Relaxed structures: R-3m Sb(0001) on Fm-3m Co(111)

1 cell of Sb(0001) on 3 of Co(111), with [11-20] along [1-21]; the film is strained by −0.9% and −0.9% in the plane and +1.2% along its normal. The learned potential PET-MAD placed the film on the substrate, for up to three pairs of terminations. DFT then relaxed up to 6 Å on each side of the interface, with the rest of the substrate held and the rest of the film rigid, and the same atoms of each slab alone.

The strained slab of R-3m Sb(0001) alone (Sb8), relaxed in r2SCAN+rVV10:
8
Lattice="0 4.2894 0 -3.7147 -2.1447 0 0 0 26.88" pbc="T T F"
Sb -1.259 3.54 6.898
Sb -0.016 1.403 8.432
Sb -2.485 1.419 10.773
Sb -1.241 -0.715 12.301
Sb -0.003 1.43 14.59
Sb -2.475 1.431 16.099
Sb -1.238 -0.711 18.444
Sb -0.001 1.433 19.962
